Relaxed crystal structures

KLi3TiS4 (P-43m), relaxed in r2SCAN+rVV10:
{"group": "P-43m", "cell": {"a": 6.079}, "sites": [["K", "1a", 0, 0, 0], ["Li", "3c", 0, 0.5, 0.5], ["Ti", "1b", 0.5, 0.5, 0.5], ["S", "4e", 0.2873, 0.2873, 0.2873]]}

BaTiS3 (P63mc), relaxed in r2SCAN+rVV10:
{"group": "P6_3mc", "cell": {"a": 6.749, "c": 5.816}, "sites": [["Ba", "2b", "1/3", "2/3", 0.77], ["Ti", "2a", 0, 0, -0.0148], ["S", "6c", 0.1664, 0.8336, 0.2678]]}

Na2TiS3 (Imm2), relaxed in r2SCAN+rVV10:
{"group": "Imm2", "cell": {"a": 3.533, "b": 11.878, "c": 5.714}, "sites": [["Na", "4d", 0, 0.3232, 0], ["Ti", "2a", 0, 0, 0.0752], ["S", "2a", 0, 0, 0.4583], ["S", "4d", 0, 0.3629, 0.4922]]}

K2TiS3 (Imm2), relaxed in r2SCAN+rVV10:
{"group": "Imm2", "cell": {"a": 3.588, "b": 13.175, "c": 6.32}, "sites": [["K", "4d", 0, 0.3197, 0], ["Ti", "2a", 0, 0, 0.0699], ["S", "2a", 0, 0, 0.414], ["S", "4d", 0, 0.3774, 0.4903]]}

Li2TiS3 (Imm2), relaxed in r2SCAN+rVV10:
{"group": "Imm2", "cell": {"a": 3.473, "b": 10.946, "c": 5.162}, "sites": [["Li", "4d", 0, 0.3321, 0], ["Ti", "2a", 0, 0, 0.0728], ["S", "2a", 0, 0, 0.5034], ["S", "4d", 0, 0.3483, 0.5026]]}

NaLiTiS3 (Cm), relaxed in r2SCAN+rVV10:
{"group": "Cm", "cell": {"a": 12.878, "b": 3.492, "c": 5.564, "beta": 117.88}, "sites": [["Na", "2a", 0.323, 0, 0.323], ["Li", "2a", 0.6659, 0, 0.6372], ["Ti", "2a", -0.0053, 0, 0.07], ["S", "2a", 0.0097, 0, 0.4813], ["S", "2a", 0.3474, 0, 0.8448], ["S", "2a", 0.6343, 0, 0.1251]]}

BaAg2TiS4 (I-42m), relaxed in r2SCAN+rVV10:
{"group": "I-42m", "cell": {"a": 6.812, "c": 8.152}, "sites": [["Ba", "2a", 0, 0, 0], ["Ti", "2b", 0, 0, 0.5], ["Ag", "4d", 0, 0.5, 0.25], ["S", "8i", 0.1929, 0.1929, 0.3402]]}

Li4TiS3Br2 (Imm2), relaxed in r2SCAN:
{"group": "Imm2", "cell": {"a": 3.574, "b": 18.824, "c": 5.37}, "sites": [["Li", "4d", 0, 0.4045, 0], ["Li", "4d", 0, 0.1938, 0.0103], ["Ti", "2a", 0, 0, 0.0782], ["S", "2a", 0, 0, 0.4904], ["S", "4d", 0, 0.4133, 0.5035], ["Br", "4d", 0, 0.1998, 0.5109]]}

Li3TiS3Br (Pmm2), relaxed in r2SCAN+rVV10:
{"group": "Pmm2", "cell": {"a": 3.528, "b": 7.439, "c": 5.243}, "sites": [["Li", "2h", 0.5, 0.2384, 0.5], ["Li", "1b", 0, 0.5, 0.0102], ["Ti", "1a", 0, 0, 0.0733], ["S", "1a", 0, 0, 0.4971], ["S", "2h", 0.5, 0.2218, 0.0029], ["Br", "1b", 0, 0.5, 0.5107]]}

Li3TiS3I (Pm), relaxed in r2SCAN+rVV10:
{"group": "Pm", "cell": {"a": 8.206, "b": 3.63, "c": 5.15, "beta": 90.4}, "sites": [["Li", "1b", 0.222, 0.5, 0.5], ["Li", "1b", 0.7925, 0.5, 0.4999], ["Li", "1a", 0.4098, 0, 0.0084], ["Ti", "1a", -0.0009, 0, 0.0666], ["S", "1a", 0.0079, 0, 0.5015], ["S", "1b", 0.2077, 0.5, 0.0021], ["S", "1b", 0.8106, 0.5, 0.0041], ["I", "1a", 0.5137, 0, 0.5098]]}

Li3TiS3Br (R3m), relaxed in r2SCAN:
{"group": "R3m", "cell": {"a": 7.254, "c": 9.067}, "sites": [["Li", "9b", 0.1644, 0.8356, 0.3333], ["Ti", "3a", 0, 0, 0.0524], ["S", "9b", 0.8376, 0.1624, 0.1623], ["Br", "3a", 0, 0, 0.5063]]}

Na2MgTiS4 (P2), relaxed in r2SCAN:
{"group": "P2", "cell": {"a": 6.375, "b": 3.662, "c": 6.841, "beta": 107.69}, "sites": [["Na", "1d", 0.5, 0, 0.5], ["Na", "1b", 0, 0.502, 0.5], ["Mg", "1c", 0.5, 0.5012, 0], ["Ti", "1a", 0, 0.0464, 0], ["S", "2e", 0.7534, 0.0019, 0.2095], ["S", "2e", 0.2259, 0.5, 0.2125]]}

Na2CaTiS4 (P2), relaxed in r2SCAN:
{"group": "P2", "cell": {"a": 6.683, "b": 3.827, "c": 6.872, "beta": 108.35}, "sites": [["Na", "1d", 0.5, 0, 0.5], ["Na", "1b", 0, 0.5077, 0.5], ["Ca", "1c", 0.5, 0.5082, 0], ["Ti", "1a", 0, 0.0766, 0], ["S", "2e", 0.7786, 0.0087, 0.2167], ["S", "2e", 0.2187, 0.4927, 0.2185]]}

K2MgTiS4 (P2), relaxed in r2SCAN:
{"group": "P2", "cell": {"a": 6.505, "b": 3.749, "c": 7.501, "beta": 106.57}, "sites": [["K", "1d", 0.5, 0, 0.5], ["K", "1b", 0, 0.506, 0.5], ["Mg", "1c", 0.5, 0.504, 0], ["Ti", "1a", 0, 0.0597, 0], ["S", "2e", 0.7477, 0.0056, 0.185], ["S", "2e", 0.2175, 0.5023, 0.1899]]}

Li3TiS3Br (Amm2), relaxed in r2SCAN+rVV10:
{"group": "Amm2", "cell": {"a": 3.526, "b": 7.414, "c": 10.478}, "sites": [["Li", "2a", 0, 0, 0], ["Li", "4e", 0.5, 0.2413, 0.2481], ["Ti", "2a", 0, 0, 0.4604], ["S", "2a", 0, 0, 0.2469], ["S", "4e", 0.5, 0.2233, 0.4944], ["Br", "2a", 0, 0, 0.7472]]}

Na2CaTiS4 (C2), relaxed in r2SCAN+rVV10:
{"group": "C2", "cell": {"a": 13.16, "b": 3.773, "c": 6.675, "beta": 101.1}, "sites": [["Na", "4c", 0.2448, 0.004, 0.7433], ["Ca", "2b", 0, 0.5069, 0.5], ["Ti", "2a", 0, 0.0624, 0], ["S", "4c", 0.1122, 0.0071, 0.3344], ["S", "4c", 0.1083, 0.4957, 0.895]]}

Li4TiS3Br2 (Imm2), relaxed in r2SCAN+rVV10:
{"group": "Imm2", "cell": {"a": 3.563, "b": 18.726, "c": 5.306}, "sites": [["Li", "4d", 0, 0.4043, 0], ["Li", "4d", 0, 0.1938, 0.0096], ["Ti", "2a", 0, 0, 0.0756], ["S", "2a", 0, 0, 0.4936], ["S", "4d", 0, 0.4127, 0.5026], ["Br", "4d", 0, 0.1998, 0.5102]]}
